Relaxed structures from a DFT study of the step H2 → H* + H* (H2 dissociates at a bond to H) on bare Mo(110)

They can include metastable forms, forms that only their symmetry keeps from distorting, and reference structures, such as a clean host or a free molecule. Many lattices were held, and may come from another functional. Learned potentials proposed many of the starting structures, and made any amorphous part.

A slab (2 H and 64 Mo atoms), relaxed in r2SCAN+rVV10 with the first 32 atoms held:
66
Lattice="10.8912 0 0 -3.6304 10.2683 0 0 0 18" pbc="T T F"
Mo 0.908 1.284 4.75
Mo 3.63 1.284 4.75
Mo 6.353 1.284 4.75
Mo 9.076 1.284 4.75
Mo 0 3.851 4.75
Mo 2.723 3.851 4.75
Mo 5.446 3.851 4.75
Mo 8.168 3.851 4.75
Mo -0.908 6.418 4.75
Mo 1.815 6.418 4.75
Mo 4.538 6.418 4.75
Mo 7.261 6.418 4.75
Mo -1.815 8.985 4.75
Mo 0.908 8.985 4.75
Mo 3.63 8.985 4.75
Mo 6.353 8.985 4.75
Mo 0 0 6.973
Mo 2.723 0 6.973
Mo 5.446 0 6.973
Mo 8.168 0 6.973
Mo -0.908 2.567 6.973
Mo 1.815 2.567 6.973
Mo 4.538 2.567 6.973
Mo 7.261 2.567 6.973
Mo -1.815 5.134 6.973
Mo 0.908 5.134 6.973
Mo 3.63 5.134 6.973
Mo 6.353 5.134 6.973
Mo -2.723 7.701 6.973
Mo 0 7.701 6.973
Mo 2.723 7.701 6.973
Mo 5.446 7.701 6.973
Mo 0.901 1.284 9.195
Mo 3.631 1.285 9.206
Mo 6.356 1.282 9.201
Mo 9.078 1.284 9.202
Mo 5.445 3.849 9.206
Mo 8.175 3.85 9.195
Mo -0.002 3.851 9.202
Mo 2.72 3.852 9.201
Mo -0.909 6.419 9.201
Mo 1.815 6.42 9.202
Mo 4.535 6.424 9.195
Mo 7.261 6.418 9.202
Mo -1.815 8.984 9.202
Mo 0.911 8.978 9.195
Mo 3.631 8.983 9.202
Mo 6.355 8.984 9.201
Mo 0.011 0.007 11.324
Mo 2.724 0.002 11.315
Mo -0.908 2.567 11.331
Mo 1.805 2.578 11.347
Mo 7.272 2.557 11.348
Mo 3.617 5.14 11.347
Mo 6.352 5.132 11.315
Mo 9.066 5.128 11.324
Mo 0.873 5.158 11.319
Mo -2.723 7.701 11.325
Mo 0.004 7.714 11.324
Mo 2.722 7.701 11.331
Mo 5.443 7.69 11.324
Mo 4.572 10.243 11.319
Mo 1.83 10.263 11.347
Mo 4.538 2.567 11.352
H 5.831 1.653 12.462
H 3.246 3.482 12.462

A slab (2 H and 64 Mo atoms), relaxed in rev-vdW-DF2 with the first 32 atoms held:
66
Lattice="10.8912 0 0 -3.6304 10.2683 0 0 0 18" pbc="T T F"
Mo 0.908 1.284 4.75
Mo 3.63 1.284 4.75
Mo 6.353 1.284 4.75
Mo 9.076 1.284 4.75
Mo 0 3.851 4.75
Mo 2.723 3.851 4.75
Mo 5.446 3.851 4.75
Mo 8.168 3.851 4.75
Mo -0.908 6.418 4.75
Mo 1.815 6.418 4.75
Mo 4.538 6.418 4.75
Mo 7.261 6.418 4.75
Mo -1.815 8.985 4.75
Mo 0.908 8.985 4.75
Mo 3.63 8.985 4.75
Mo 6.353 8.985 4.75
Mo 0 0 6.973
Mo 2.723 0 6.973
Mo 5.446 0 6.973
Mo 8.168 0 6.973
Mo -0.908 2.567 6.973
Mo 1.815 2.567 6.973
Mo 4.538 2.567 6.973
Mo 7.261 2.567 6.973
Mo -1.815 5.134 6.973
Mo 0.908 5.134 6.973
Mo 3.63 5.134 6.973
Mo 6.353 5.134 6.973
Mo -2.723 7.701 6.973
Mo 0 7.701 6.973
Mo 2.723 7.701 6.973
Mo 5.446 7.701 6.973
Mo 0.9 1.284 9.19
Mo 3.632 1.285 9.201
Mo 6.355 1.282 9.197
Mo 9.078 1.284 9.197
Mo 5.444 3.849 9.201
Mo -0.002 3.85 9.197
Mo 2.721 3.852 9.197
Mo 8.176 3.85 9.189
Mo -0.909 6.419 9.197
Mo 1.815 6.42 9.197
Mo 4.535 6.425 9.19
Mo 7.261 6.418 9.197
Mo -1.815 8.985 9.197
Mo 0.91 8.978 9.19
Mo 3.631 8.983 9.197
Mo 6.355 8.984 9.197
Mo 0.01 0.007 11.318
Mo 2.724 0.002 11.308
Mo -0.908 2.567 11.325
Mo 1.803 2.579 11.34
Mo 4.538 2.567 11.345
Mo 7.274 2.556 11.34
Mo 3.616 5.142 11.34
Mo 6.352 5.132 11.308
Mo 9.066 5.129 11.319
Mo 0.874 5.158 11.312
Mo -2.723 7.701 11.319
Mo 0.003 7.713 11.318
Mo 2.723 7.701 11.325
Mo 5.443 7.69 11.319
Mo 4.572 10.244 11.312
Mo 1.831 10.261 11.34
H 5.828 1.655 12.466
H 3.248 3.479 12.466

A slab (2 H and 64 Mo atoms), relaxed in PBEsol with the first 32 atoms held:
66
Lattice="10.8912 0 0 -3.6304 10.2683 0 0 0 18" pbc="T T F"
Mo 0.908 1.284 4.75
Mo 3.63 1.284 4.75
Mo 6.353 1.284 4.75
Mo 9.076 1.284 4.75
Mo 0 3.851 4.75
Mo 2.723 3.851 4.75
Mo 5.446 3.851 4.75
Mo 8.168 3.851 4.75
Mo -0.908 6.418 4.75
Mo 1.815 6.418 4.75
Mo 4.538 6.418 4.75
Mo 7.261 6.418 4.75
Mo -1.815 8.985 4.75
Mo 0.908 8.985 4.75
Mo 3.63 8.985 4.75
Mo 6.353 8.985 4.75
Mo 0 0 6.973
Mo 2.723 0 6.973
Mo 5.446 0 6.973
Mo 8.168 0 6.973
Mo -0.908 2.567 6.973
Mo 1.815 2.567 6.973
Mo 4.538 2.567 6.973
Mo 7.261 2.567 6.973
Mo -1.815 5.134 6.973
Mo 0.908 5.134 6.973
Mo 3.63 5.134 6.973
Mo 6.353 5.134 6.973
Mo -2.723 7.701 6.973
Mo 0 7.701 6.973
Mo 2.723 7.701 6.973
Mo 5.446 7.701 6.973
Mo 0.9 1.283 9.167
Mo 3.631 1.284 9.178
Mo 6.355 1.282 9.173
Mo 9.078 1.284 9.174
Mo 5.445 3.85 9.178
Mo -0.002 3.85 9.174
Mo 2.721 3.852 9.173
Mo 8.176 3.851 9.166
Mo -0.909 6.419 9.174
Mo 1.815 6.42 9.174
Mo 4.536 6.425 9.166
Mo 7.261 6.418 9.175
Mo -1.815 8.985 9.175
Mo 0.91 8.978 9.166
Mo 3.631 8.983 9.174
Mo 6.355 8.984 9.174
Mo 0.008 0.006 11.264
Mo 2.723 0.001 11.255
Mo -0.908 2.567 11.271
Mo 1.804 2.579 11.285
Mo 4.538 2.567 11.291
Mo 7.273 2.555 11.285
Mo 3.615 5.141 11.284
Mo 6.353 5.133 11.255
Mo 9.068 5.128 11.264
Mo 0.875 5.156 11.26
Mo -2.723 7.701 11.265
Mo 0.004 7.711 11.264
Mo 2.723 7.701 11.271
Mo 5.443 7.692 11.264
Mo 4.57 10.245 11.26
Mo 1.831 10.262 11.284
H 5.835 1.65 12.383
H 3.241 3.484 12.383
